Relaxed point defects in Ag3Tl5Na2Mg2Hg2S14 (P21)

Each is one defect in a periodic cell, named by the atoms that it adds and removes. Nearby atoms may have rearranged, and its site needn't be the most stable one. Unless it was free, the lattice is the bulk crystal's, which may come from another functional.

One Ag vacancy (Ag11Hg8Mg8Na8S56Tl20), relaxed in r2SCAN:
111
Lattice="8.4191 -6.826 -0.0103 8.4191 6.826 -0.0103 -2.1345 0 25.2446" pbc="T T T"
S 10.625 -0.875 1.105
Ag 10.609 -3.433 1.219
S 14.892 -0.86 1.215
S 2.195 -0.826 1.156
S 6.519 -0.839 1.217
Ag 10.643 3.449 1.157
Tl 6.484 -3.389 1.308
Tl 6.451 3.403 1.314
Tl 0.13 -0.02 2.44
Tl 8.616 0 2.42
S 8.593 2.575 2.364
S 8.561 -4.279 2.458
Na 12.73 0.06 2.522
S 4.288 2.702 2.498
S 12.719 2.78 2.484
Na 4.354 -0.037 2.616
S 8.428 -0.518 4.885
S 8.501 6.009 4.876
Tl 4.305 -3.327 4.996
Na 8.406 -3.218 4.958
S 12.713 -0.928 5.035
Na 8.383 3.24 4.979
Tl 4.312 3.338 5.024
S 4.418 -0.826 5.203
S 10.577 -4.307 6.108
Ag 14.842 -0.072 6.123
Tl 2.218 -0.047 6.115
Tl 10.588 -0.029 6.114
S 6.318 -4.364 6.196
S 6.221 2.275 6.25
S 10.69 2.539 6.165
S 6.171 -0.871 8.435
Ag 10.542 -3.421 8.488
S 14.618 -0.908 8.538
Tl 6.251 3.34 8.519
Ag 10.533 3.416 8.541
Tl 6.246 -3.393 8.558
S 10.496 -0.853 8.553
S 2.076 -0.849 8.571
Mg 4.186 -0.073 9.649
Hg 8.233 -0.041 9.598
S 8.409 -4.247 9.692
Mg 12.574 -0.071 9.655
Hg -0.091 0.011 9.672
S 4.149 2.412 9.696
S 12.587 2.406 9.68
S 8.411 2.551 9.697
Hg 4.18 -3.417 12.05
Mg 8.387 -3.44 12.021
S 4.238 -0.836 12.01
S 12.656 -0.836 12.007
Hg 4.177 3.405 12.05
Mg 8.382 3.377 12.016
S 8.298 -0.966 12.054
S 8.298 5.855 12.073
S 6.361 -4.376 13.105
Hg 2.048 -0.008 13.089
Hg 10.45 -0.007 13.064
S 6.358 2.448 13.107
S 10.429 -4.248 13.191
Mg 6.293 -0.031 13.158
Mg 14.707 -0.027 13.152
S 10.432 2.581 13.184
Hg 6.368 -3.393 15.476
Mg 10.52 -3.447 15.522
S 2.113 -0.973 15.497
S 10.533 -0.971 15.478
S 6.272 -0.818 15.503
Hg 6.367 3.431 15.477
Mg 10.518 3.377 15.518
S 6.272 6.007 15.505
S 4.185 -4.223 16.642
Tl 0.033 -0.016 16.621
Tl 8.456 -0.019 16.606
Ag 12.564 0.046 16.646
S 4.185 2.601 16.646
S 8.482 -4.27 16.663
Ag 4.147 0.044 16.664
S 8.482 2.554 16.662
S -0.037 -0.877 19.022
S 8.383 -0.877 19.009
S 12.463 -0.842 19.036
Tl 4.109 -3.402 19.071
Ag 8.307 -3.425 19.073
S 4.043 -0.845 19.053
Tl 4.107 3.428 19.073
Ag 8.311 3.399 19.072
S 2.005 2.558 20.208
S 10.427 2.56 20.202
Tl 1.992 0 20.288
Tl 10.415 0.003 20.27
Na 14.649 0.035 20.306
Na 6.232 0.06 20.297
S 6.22 -4.081 20.371
S 6.22 2.764 20.375
Na 10.443 -3.369 22.743
Na 10.464 3.46 22.748
S 6.188 -0.838 22.83
S 2.03 -0.645 22.78
S 10.455 -0.65 22.758
Tl 6.175 -3.395 22.868
Tl 6.171 3.433 22.88
S 6.195 5.99 22.859
S 8.262 -4.24 24.044
Tl -0.136 0.032 24.013
Tl 8.279 0.017 23.978
S 8.274 2.573 24.017
Ag 4.141 0.011 24.08
Ag 12.552 0.005 24.078
S 4.144 2.561 24.141
S 4.16 -4.27 24.155
